Relaxed structures from a DFT study of the (301)[010] symmetric tilt grain boundary in C11b WSi2

They can include metastable forms and reference structures, such as a clean host or a free molecule. Learned potentials proposed many of the starting structures, and made any amorphous part.

One form of the boundary (48 Si and 24 W atoms), relaxed in r2SCAN:
72
Lattice="3.2116 0 0 -1.6058 11.8152 0 0 0 26.0955" pbc="T T T"
Si 2.409 2.078 0.271
Si 2.409 4.644 0.583
W -0.803 7.196 0.951
Si -0.803 9.776 1.306
Si 0.803 0.521 1.655
W 0.803 3.145 2.004
Si 0.803 5.723 2.361
Si 0.803 8.261 2.721
W 0.803 10.837 3.064
Si 2.409 1.618 3.376
Si 2.409 4.228 3.764
W -0.803 6.771 4.197
Si -0.803 9.35 4.504
Si 0.803 0.124 4.857
W 0.803 2.723 5.074
Si 0.803 5.118 5.574
Si 0.803 7.899 5.897
W 0.803 10.433 6.161
Si 2.409 1.415 6.371
Si -0.803 6.367 7.19
W 2.409 3.827 7.496
Si -0.803 10.061 8.064
Si 2.409 0.195 8.224
W 0.803 7.885 8.539
Si 0.803 5.259 8.943
Si 0.803 2.62 9.255
W 0.803 0.071 10.007
Si -0.803 9.336 10.247
Si -0.803 6.785 10.331
W 2.409 4.194 10.745
Si 2.409 1.643 11.158
Si 0.803 10.818 11.608
W 0.803 8.228 11.878
Si 0.803 5.666 12.17
Si 0.803 3.133 12.547
W 0.803 0.545 12.983
Si -0.803 9.738 13.319
Si -0.803 7.171 13.631
W 2.409 4.62 13.999
Si 2.409 2.04 14.354
Si 0.803 11.295 14.703
W 0.803 8.67 15.052
Si 0.803 6.092 15.409
Si 0.803 3.554 15.768
W 0.803 0.978 16.111
Si -0.803 10.197 16.424
Si -0.803 7.588 16.811
W 2.409 5.044 17.245
Si 2.409 2.465 17.552
Si 0.803 11.691 17.905
W 0.803 9.092 18.122
Si 0.803 6.697 18.622
Si 0.803 3.916 18.945
W 0.803 1.383 19.208
Si -0.803 10.4 19.419
Si 2.409 5.449 20.237
W -0.803 7.988 20.544
Si 2.409 1.755 21.112
Si -0.803 11.62 21.272
W 0.803 3.93 21.587
Si 0.803 6.557 21.991
Si 0.803 9.195 22.303
W 0.803 11.744 23.055
Si 2.409 2.479 23.295
Si 2.409 5.03 23.379
W -0.803 7.621 23.793
Si -0.803 10.172 24.205
Si 0.803 0.998 24.656
W 0.803 3.587 24.926
Si 0.803 6.149 25.217
Si 0.803 8.682 25.595
W 0.803 11.271 26.031

One form of the boundary (96 Si and 48 W atoms), relaxed in r2SCAN:
144
Lattice="6.4232 0 0 1.6058 11.8152 0 0 0 26.2593" pbc="T T T"
W 1.612 7.855 0.148
W 4.823 7.854 0.142
Si 1.612 10.449 0.518
Si 4.822 10.448 0.518
Si 3.217 1.184 0.844
Si 6.426 1.182 0.844
W 3.216 3.742 1.176
W 6.427 3.748 1.157
Si 3.223 6.345 1.518
Si 6.434 6.344 1.52
Si 3.231 8.944 1.929
Si 6.425 8.953 1.935
W 3.217 11.503 2.291
W 6.415 11.499 2.299
Si 1.608 2.271 2.638
Si 4.82 2.27 2.632
Si 1.638 4.849 2.948
Si 4.808 4.856 2.955
W 1.623 7.439 3.195
W 4.85 7.437 3.209
Si 1.629 10.009 3.71
Si 4.781 9.971 3.797
Si 6.412 0.721 4.044
Si 3.209 0.713 4.075
W 6.421 3.372 4.249
W 3.219 3.416 4.387
Si 6.459 5.999 4.425
Si 3.229 6.072 4.459
Si 5.408 8.294 5.619
Si 1.694 8.463 5.607
W 6.41 11.023 5.621
W 3.168 11.085 5.608
Si 1.567 1.879 5.668
Si 4.843 1.878 5.668
Si 6.436 5.604 6.707
Si 3.214 5.661 6.695
W 3.202 3.103 7.115
Si 3.205 0.553 7.232
Si 6.402 0.556 7.25
W 6.413 3.077 7.195
Si 4.773 9.811 7.476
Si 1.624 9.834 7.56
W 1.611 7.184 7.988
W 4.837 7.181 7.981
Si 1.612 4.618 8.361
Si 4.804 4.62 8.356
Si 1.593 2.013 8.775
Si 4.813 2.013 8.775
W 6.407 11.25 8.993
W 3.207 11.253 9
Si 3.217 8.685 9.286
Si 6.415 8.694 9.279
Si 3.206 6.128 9.721
Si 6.419 6.132 9.716
W 3.205 3.518 10.163
W 6.416 3.528 10.183
Si 3.207 0.935 10.47
Si 6.415 0.931 10.473
Si 1.6 10.195 10.76
Si 4.811 10.194 10.759
W 1.6 7.632 11.117
W 4.81 7.631 11.125
Si 1.598 5.042 11.512
Si 4.812 5.041 11.512
Si 1.599 2.456 11.887
Si 4.81 2.456 11.888
W 3.207 11.687 12.217
W 6.417 11.687 12.215
Si 3.205 9.118 12.538
Si 6.419 9.118 12.539
Si 3.203 6.569 12.89
Si 6.419 6.568 12.89
W 3.206 3.962 13.271
W 6.417 3.96 13.277
Si 3.207 1.367 13.648
Si 6.417 1.366 13.648
Si 1.603 10.633 13.973
Si 4.812 10.631 13.973
W 1.602 8.067 14.287
W 4.813 8.074 14.306
Si 1.595 5.471 14.649
Si 4.806 5.47 14.648
Si 1.604 2.862 15.064
Si 4.798 2.871 15.059
W 1.614 0.316 15.429
W 4.812 0.313 15.42
Si 3.209 9.545 15.761
Si 6.421 9.545 15.767
Si 3.221 6.96 16.085
Si 6.391 6.966 16.078
W 3.179 4.378 16.339
W 6.406 4.376 16.324
Si 6.4 1.807 16.84
Si 3.248 1.844 16.926
Si 1.617 11.094 17.174
Si 4.82 11.102 17.205
W 1.608 8.443 17.379
W 4.81 8.399 17.517
Si 4.8 5.743 17.589
Si 1.57 5.816 17.555
W 4.861 0.73 18.738
Si 6.335 3.353 18.736
Si 2.621 3.521 18.749
W 1.619 0.793 18.751
Si 3.186 9.938 18.798
Si 6.462 9.936 18.798
Si 1.593 6.212 19.836
Si 4.815 6.154 19.825
W 4.827 8.712 20.245
W 1.616 8.738 20.325
Si 1.627 11.259 20.379
Si 4.824 11.262 20.361
Si 3.256 2.004 20.605
Si 6.405 1.981 20.689
W 3.192 4.634 21.111
W 6.418 4.631 21.117
Si 3.225 7.195 21.486
Si 6.417 7.197 21.491
Si 3.216 9.802 21.905
Si 6.436 9.802 21.904
W 1.622 0.565 22.123
W 4.822 0.562 22.13
Si 1.614 3.122 22.408
Si 4.812 3.13 22.415
Si 1.61 5.683 22.846
Si 4.823 5.687 22.851
W 1.613 8.287 23.312
W 4.824 8.298 23.293
Si 1.614 10.884 23.603
Si 4.822 10.881 23.599
Si 3.218 1.621 23.889
Si 6.429 1.62 23.89
W 6.429 4.183 24.247
W 3.219 4.185 24.254
Si 3.217 6.775 24.642
Si 6.431 6.773 24.642
Si 3.219 9.359 25.017
Si 6.43 9.359 25.017
W 1.612 0.129 25.345
W 4.822 0.128 25.346
Si 1.61 2.697 25.669
Si 4.824 2.697 25.667
Si 1.61 5.247 26.019
Si 4.826 5.246 26.019

One form of the boundary (48 Si and 24 W atoms), relaxed in r2SCAN:
72
Lattice="3.2116 0 0 -1.6058 11.8152 0 0 0 26.2637" pbc="T T T"
W 1.613 7.863 0.16
Si 1.613 10.459 0.534
Si 0.005 1.194 0.861
W 0.005 3.754 1.182
Si 0.012 6.352 1.533
Si 0.011 8.958 1.945
W 0 11.509 2.31
Si 1.609 2.282 2.659
Si 1.619 4.861 2.967
W 1.634 7.45 3.217
Si 1.595 10.002 3.76
Si -0.004 0.728 4.079
W 0.004 3.403 4.319
Si 0.031 6.043 4.452
Si 1.989 8.409 5.621
W -0.026 11.045 5.629
Si 1.599 1.902 5.684
Si 0.01 5.604 6.711
W -0.009 3.075 7.196
Si -0.011 0.551 7.252
Si 1.581 9.821 7.538
W 1.621 7.173 7.989
Si 1.603 4.611 8.377
Si 1.597 2.001 8.797
W -0.013 11.241 9.016
Si -0.003 8.678 9.293
Si -0.005 6.122 9.731
W -0.008 3.515 10.196
Si -0.008 0.922 10.491
Si 1.599 10.184 10.776
W 1.598 7.622 11.135
Si 1.599 5.035 11.529
Si 1.598 2.446 11.906
W -0.007 11.676 12.234
Si -0.006 9.109 12.556
Si -0.007 6.561 12.906
W -0.007 3.952 13.292
Si -0.007 1.356 13.666
Si 1.601 10.621 13.993
W 1.601 8.061 14.314
Si 1.593 5.463 14.665
Si 1.594 2.857 15.076
W 1.606 0.306 15.442
Si -0.003 9.533 15.791
Si -0.013 6.954 16.099
W -0.028 4.365 16.349
Si 0.01 1.813 16.892
Si 1.61 11.087 17.211
W 1.601 8.412 17.451
Si 1.575 5.773 17.584
W 1.631 0.77 18.76
Si -0.383 3.407 18.753
Si 0.006 9.913 18.815
Si 1.596 6.211 19.842
W 1.615 8.74 20.327
Si 1.617 11.264 20.384
Si 0.025 1.995 20.67
W -0.015 4.642 21.12
Si 0.003 7.205 21.509
Si 0.008 9.814 21.929
W 1.619 0.574 22.147
Si 1.609 3.137 22.424
Si 1.611 5.693 22.863
W 1.613 8.3 23.328
Si 1.614 10.893 23.623
Si 0.007 1.631 23.908
W 0.008 4.193 24.267
Si 0.007 6.78 24.661
Si 0.008 9.369 25.038
W 1.612 0.139 25.366
Si 1.612 2.706 25.688
Si 1.613 5.255 26.038

One form of the boundary (48 Si and 24 W atoms), relaxed in r2SCAN:
72
Lattice="3.2116 0 0 -1.6058 11.8152 0 0 0 26.0182" pbc="T T T"
W 1.606 7.625 0.204
Si 1.606 10.187 0.551
Si 0 0.918 0.816
W 0 3.54 1.095
Si 0 6.147 1.606
Si 0 8.682 2.029
W 0 11.231 2.294
Si 1.606 1.997 2.472
Si 1.606 4.603 2.894
W 1.606 7.198 3.433
Si 1.606 9.815 3.895
Si 0 0.561 4.002
W 0 3.059 4.049
Si 0 5.505 4.551
Si 1.606 1.913 5.566
W 0 11.075 5.617
Si 0 8.37 5.663
Si 0 5.921 6.786
W 0 3.369 6.942
Si 0 0.734 7.165
Si 1.606 9.985 7.357
W 1.606 7.458 7.863
Si 1.606 4.827 8.274
Si 1.606 2.261 8.574
W 0 11.488 8.891
Si 0 8.946 9.232
Si 0 6.36 9.635
W 0 3.757 10.034
Si 0 1.177 10.34
Si 1.606 10.447 10.649
W 1.606 7.849 10.995
Si 1.606 5.25 11.424
Si 1.606 2.699 11.788
W 1.606 0.13 12.09
Si 0 9.357 12.401
Si 0 6.77 12.779
W 0 4.19 13.213
Si 0 1.628 13.56
Si 1.606 10.897 13.825
W 1.606 8.275 14.104
Si 1.606 5.668 14.615
Si 1.606 3.133 15.038
W 1.606 0.584 15.303
Si 0 9.818 15.481
Si 0 7.212 15.903
W 0 4.617 16.442
Si 0 2.001 16.904
Si 1.606 11.254 17.011
W 1.606 8.757 17.058
Si 1.606 6.31 17.56
W 1.606 0.741 18.627
Si 0 9.902 18.575
Si 1.606 3.446 18.672
Si 1.606 5.894 19.795
W 1.606 8.446 19.951
Si 1.606 11.081 20.175
Si 0 1.831 20.366
W 0 4.357 20.872
Si 0 6.988 21.283
Si 0 9.554 21.583
W 1.606 0.327 21.9
Si 1.606 2.869 22.241
Si 1.606 5.455 22.644
W 1.606 8.059 23.043
Si 1.606 10.638 23.349
Si 0 1.369 23.658
W 0 3.966 24.004
Si 0 6.565 24.433
Si 0 9.116 24.797
W 0 11.685 25.099
Si 1.606 2.458 25.411
Si 1.606 5.045 25.788

One form of the boundary (48 Si and 24 W atoms), relaxed in r2SCAN:
72
Lattice="3.2116 0 0 -1.6058 11.8152 0 0 0 25.8369" pbc="T T T"
Si 2.409 0.579 0.214
Si 2.409 3.113 0.577
W 2.409 5.687 0.854
Si -0.803 8.288 1.146
Si -0.803 10.892 1.547
W 0.803 1.639 2.021
Si 0.803 4.181 2.344
Si 0.803 6.733 2.567
W 0.803 9.378 2.851
Si 2.409 0.195 3.477
Si 2.409 2.667 3.918
W 2.409 5.242 4.065
Si -0.803 7.819 4.187
Si -0.803 10.466 4.551
W 0.803 1.183 5.369
Si 0.803 3.853 5.675
Si 0.803 6.433 5.723
W 0.803 8.893 5.746
Si -0.803 10.559 6.847
Si -0.803 7.797 7.275
Si 2.409 2.512 7.427
W 2.409 5.19 7.367
Si 2.409 0.161 8.18
W 0.803 9.407 8.584
Si 0.803 6.685 8.879
Si 0.803 4.123 9.091
W 0.803 1.612 9.541
Si -0.803 10.862 9.965
Si -0.803 8.269 10.302
W 2.409 5.663 10.594
Si 2.409 3.097 10.914
Si 2.409 0.532 11.306
W 0.803 9.757 11.717
Si 0.803 7.175 12.034
Si 0.803 4.616 12.339
W 0.803 2.017 12.682
Si -0.803 11.236 13.132
Si -0.803 8.702 13.495
W -0.803 6.129 13.772
Si 2.409 3.527 14.065
Si 2.409 0.924 14.465
W 0.803 10.176 14.94
Si 0.803 7.634 15.262
Si 0.803 5.082 15.486
W 0.803 2.437 15.769
Si -0.803 11.62 16.395
Si -0.803 9.148 16.837
W -0.803 6.573 16.984
Si 2.409 3.996 17.106
Si 2.409 1.349 17.47
W 0.803 10.632 18.287
Si 0.803 5.382 18.642
Si 0.803 7.963 18.593
W 0.803 2.923 18.665
Si 2.409 1.256 19.765
Si 2.409 4.018 20.193
W -0.803 6.626 20.286
Si -0.803 9.303 20.346
Si -0.803 11.654 21.098
W 0.803 2.409 21.502
Si 0.803 5.13 21.798
Si 0.803 7.692 22.009
W 0.803 10.203 22.459
Si 2.409 0.953 22.884
Si 2.409 3.546 23.22
W -0.803 6.152 23.512
Si -0.803 8.718 23.832
Si -0.803 11.283 24.224
W 0.803 2.058 24.636
Si 0.803 4.64 24.953
Si 0.803 7.199 25.257
W 0.803 9.799 25.601

The cleaved cell (48 Si and 24 W atoms, net moment 0.4 μB), relaxed in r2SCAN:
72
Lattice="3.2116 0 0 -1.6058 11.8152 0 0 0 39.0955" pbc="T T F"
Si -0.801 6.282 6.962
W 2.41 3.767 7.365
Si -0.801 9.846 7.602
Si 2.41 1.265 7.658
W 0.805 7.852 8.292
Si 0.805 5.256 8.59
Si 0.805 2.681 8.939
W 0.805 0.096 9.324
Si -0.801 9.322 9.807
Si -0.801 6.756 9.989
W 2.41 4.192 10.435
Si 2.41 1.596 10.69
Si 0.805 10.864 11.041
W 0.805 8.252 11.466
Si 0.805 5.672 11.802
Si 0.805 3.107 12.148
W 0.805 0.529 12.495
Si -0.801 9.758 12.843
Si -0.801 7.183 13.216
W 2.41 4.609 13.599
Si 2.41 2.023 13.913
Si 0.805 11.288 14.243
W 0.805 8.679 14.611
Si 0.805 6.093 14.986
Si 0.805 3.542 15.346
W 0.805 0.968 15.661
Si -0.801 10.197 15.977
Si -0.801 7.591 16.372
W 2.41 5.042 16.82
Si 2.41 2.457 17.117
Si 0.805 11.684 17.462
W 0.805 9.092 17.682
Si 0.805 6.698 18.184
Si 0.805 3.907 18.514
W 0.805 1.374 18.771
Si -0.801 10.399 18.977
Si 2.41 5.438 19.807
W -0.801 7.978 20.106
Si 2.41 1.747 20.678
Si -0.801 11.607 20.837
W 0.805 3.919 21.153
Si 0.805 6.546 21.562
Si 0.805 9.181 21.876
W 0.805 11.735 22.618
Si 2.41 2.466 22.867
Si 2.41 5.019 22.953
W -0.801 7.611 23.349
Si -0.801 10.16 23.777
Si 0.805 0.991 24.231
W 0.805 3.574 24.49
Si 0.805 6.133 24.795
Si 0.805 8.669 25.17
W 0.805 11.265 25.589
Si 2.41 2.065 25.953
Si 2.41 4.625 26.265
W -0.801 7.184 26.583
Si -0.801 9.768 26.96
Si 0.805 0.53 27.332
W 0.805 3.125 27.673
Si 0.805 5.696 28.032
Si 0.805 8.266 28.374
W 0.805 10.839 28.7
Si 2.41 1.615 29.121
Si 2.41 4.195 29.499
W -0.801 6.765 29.767
Si -0.801 9.336 30.184
Si 0.805 0.096 30.525
W 0.805 2.694 30.795
Si 0.805 5.262 31.167
Si 0.805 7.891 31.512
W 0.805 10.44 31.768
Si 2.41 1.156 32.134

The cleaved cell (48 Si and 24 W atoms, net moment 0.6 μB), relaxed in r2SCAN:
72
Lattice="3.2116 0 0 -1.6058 11.8152 0 0 0 39.0955" pbc="T T F"
Si -0.801 6.34 6.312
W 2.41 3.891 6.629
Si 0.805 10.412 7.288
W 0.805 7.85 7.646
Si 0.805 5.268 7.895
Si 0.805 2.685 8.24
W 0.805 0.088 8.663
Si -0.801 9.348 8.913
Si -0.801 6.769 9.318
W 2.41 4.175 9.718
Si 2.41 1.606 9.951
Si 0.805 10.846 10.333
W 0.805 8.252 10.749
Si 0.805 5.678 11.092
Si 0.805 3.103 11.423
W 0.805 0.531 11.783
Si -0.801 9.764 12.119
Si -0.801 7.193 12.481
W 2.41 4.613 12.879
Si 2.41 2.028 13.192
Si 0.805 11.292 13.52
W 0.805 8.687 13.893
Si 0.805 6.101 14.258
Si 0.805 3.548 14.621
W 0.805 0.975 14.945
Si -0.801 10.205 15.254
Si -0.801 7.598 15.648
W 2.41 5.051 16.099
Si 2.41 2.465 16.395
Si 0.805 11.691 16.74
W 0.805 9.099 16.963
Si 0.805 6.705 17.456
Si 0.805 3.916 17.791
W 0.805 1.382 18.05
Si -0.801 10.41 18.254
Si 2.41 5.45 19.082
W -0.801 7.992 19.384
Si 2.41 1.756 19.957
Si -0.801 11.618 20.116
W 0.805 3.933 20.431
Si 0.805 6.56 20.838
Si 0.805 9.197 21.155
W 0.805 11.749 21.897
Si 2.41 2.482 22.142
Si 2.41 5.034 22.228
W -0.801 7.626 22.629
Si -0.801 10.177 23.055
Si 0.805 1.006 23.507
W 0.805 3.592 23.767
Si 0.805 6.15 24.072
Si 0.805 8.686 24.445
W 0.805 11.28 24.868
Si 2.41 2.082 25.227
Si 2.41 4.643 25.539
W -0.801 7.201 25.87
Si -0.801 9.786 26.239
Si 0.805 0.541 26.608
W 0.805 3.143 26.951
Si 0.805 5.717 27.309
Si 0.805 8.28 27.655
W 0.805 10.855 27.986
Si 2.41 1.637 28.387
Si 2.41 4.206 28.77
W -0.801 6.785 29.076
Si -0.801 9.358 29.45
Si 0.805 0.113 29.78
W 0.805 2.715 30.071
Si 0.805 5.251 30.433
Si 0.805 7.912 30.796
W 0.805 10.468 31.105
Si 2.41 1.246 31.438
Si -0.801 11.528 32.783
